Relaxed structures: NaSO2Br

Films of NaSO2Br with (010) faces were cut to different thicknesses. Each has the bulk's composition, and bare surfaces. Indices refer to the conventional cell of the ordered crystal (P21/m). The in-plane lattice was held at the bulk's, and all atoms relaxed.

NaSO2Br (P21/m), relaxed in r2SCAN (doubtful: it relaxed to a cell whose proportions differ from the given one's by over 8%):
{"group": "P2_1/m", "cell": {"a": 5.874, "b": 5.609, "c": 6.761, "beta": 107.82}, "sites": [["Br", "2e", 0.2154, 0.25, 0.6526], ["Na", "2e", 0.039, 0.75, 0.8099], ["O", "4f", 0.2484, 0.5349, 0.1562], ["S", "2e", 0.3175, 0.75, 0.2835]]}

The (010) surface of NaSO2Br (P21/m), 5.5 Å film, relaxed in PBEsol:
10
Lattice="6.8409 -0.214 0 -1.0579 5.4024 0 0 0 18.1941" pbc="T T F"
O -0.153 1.494 7.09
Br 1.31 4.702 7.32
S 1.161 1.783 7.676
Na 5.002 0.065 8.018
O 4.62 3.456 9.044
O 1.163 1.732 9.15
Na 0.781 5.123 10.176
S 4.622 3.405 10.518
Br 4.473 0.486 10.874
O 5.936 3.694 11.104

The (010) surface of NaSO2Br (P21/m), 5.5 Å film, relaxed in r2SCAN:
10
Lattice="6.737 -0.5726 0 -1.315 5.7244 0 0 0 18.1941" pbc="T T F"
O -0.224 1.598 7.18
Br 0.925 4.712 7.449
S 1.078 1.984 7.708
Na 4.951 -0.42 7.98
O 4.235 3.318 9.038
O 1.187 1.834 9.156
Na 0.471 5.572 10.214
S 4.344 3.168 10.487
Br 4.497 0.44 10.745
O 5.647 3.554 11.014

The (010) surface of NaSO2Br (P21/m), 8.2 Å film, relaxed in PBEsol:
15
Lattice="6.8409 -0.214 0 -1.0579 5.4024 0 0 0 20.9416" pbc="T T F"
O 0.346 1.165 6.482
S 1.389 1.411 7.489
Br 1.702 4.454 7.522
Na 5.408 0.157 7.827
O 0.839 1.311 8.858
O 5.149 3.837 9.254
Br 4.23 0.997 10.471
S 4.343 3.605 10.471
Na 0.426 5.104 10.471
O 5.149 3.837 11.688
O 0.839 1.311 12.084
Na 5.408 0.157 13.115
Br 1.702 4.454 13.42
S 1.389 1.411 13.453
O 0.346 1.165 14.459

The (010) surface of NaSO2Br (P21/m), 8.2 Å film, relaxed in r2SCAN:
15
Lattice="6.737 -0.5726 0 -1.315 5.7244 0 0 0 20.9416" pbc="T T F"
O 0.363 1.088 6.472
S 1.405 1.328 7.463
Br 1.334 4.644 7.552
Na 5.304 -0.096 7.875
O 0.866 1.295 8.828
O 4.711 3.859 9.262
Br 4.219 0.933 10.471
S 3.951 3.523 10.471
Na 0.13 5.421 10.471
O 4.711 3.859 11.679
O 0.866 1.295 12.113
Na 5.304 -0.096 13.066
Br 1.334 4.644 13.39
S 1.405 1.328 13.479
O 0.363 1.088 14.47

The (010) surface of NaSO2Br (P21/m), 11.0 Å film, relaxed in PBEsol:
20
Lattice="6.8409 -0.214 0 -1.0579 5.4024 0 0 0 23.6891" pbc="T T F"
O 5.987 1.96 6.904
Br 0.55 5.317 7.295
S 0.419 2.458 7.579
Na 4.3 0.649 7.665
O 4.064 4.133 8.751
O 0.331 2.393 9.047
S 3.788 3.991 10.189
Na 0.949 0.498 10.275
Br 3.741 1.306 10.472
O 4.977 4.286 11.02
O 0.806 0.902 12.669
Br 2.042 3.882 13.217
Na 4.834 4.69 13.414
S 1.995 1.198 13.5
O 5.452 2.795 14.642
O 1.719 1.055 14.938
Na 1.483 4.54 16.024
S 5.364 2.73 16.11
Br 5.233 -0.129 16.394
O -0.204 3.228 16.785

The (010) surface of NaSO2Br (P21/m), 11.0 Å film, relaxed in r2SCAN:
20
Lattice="6.737 -0.5726 0 -1.315 5.7244 0 0 0 23.6891" pbc="T T F"
O 5.961 1.589 7.051
Br 0.302 5.254 7.436
S 0.505 2.554 7.625
Na 4.341 0.169 7.721
O 3.731 3.945 8.788
O 0.575 2.389 9.075
S 3.516 3.722 10.215
Na 0.987 0.435 10.309
Br 3.842 1.103 10.457
O 4.654 4.173 11.031
O 0.768 0.979 12.658
Br 1.58 4.049 13.232
Na 4.435 4.717 13.38
S 1.906 1.43 13.474
O 4.847 2.763 14.615
O 1.691 1.207 14.901
Na 1.081 4.982 15.968
S 4.917 2.597 16.064
Br 5.12 -0.102 16.253
O -0.539 3.562 16.638
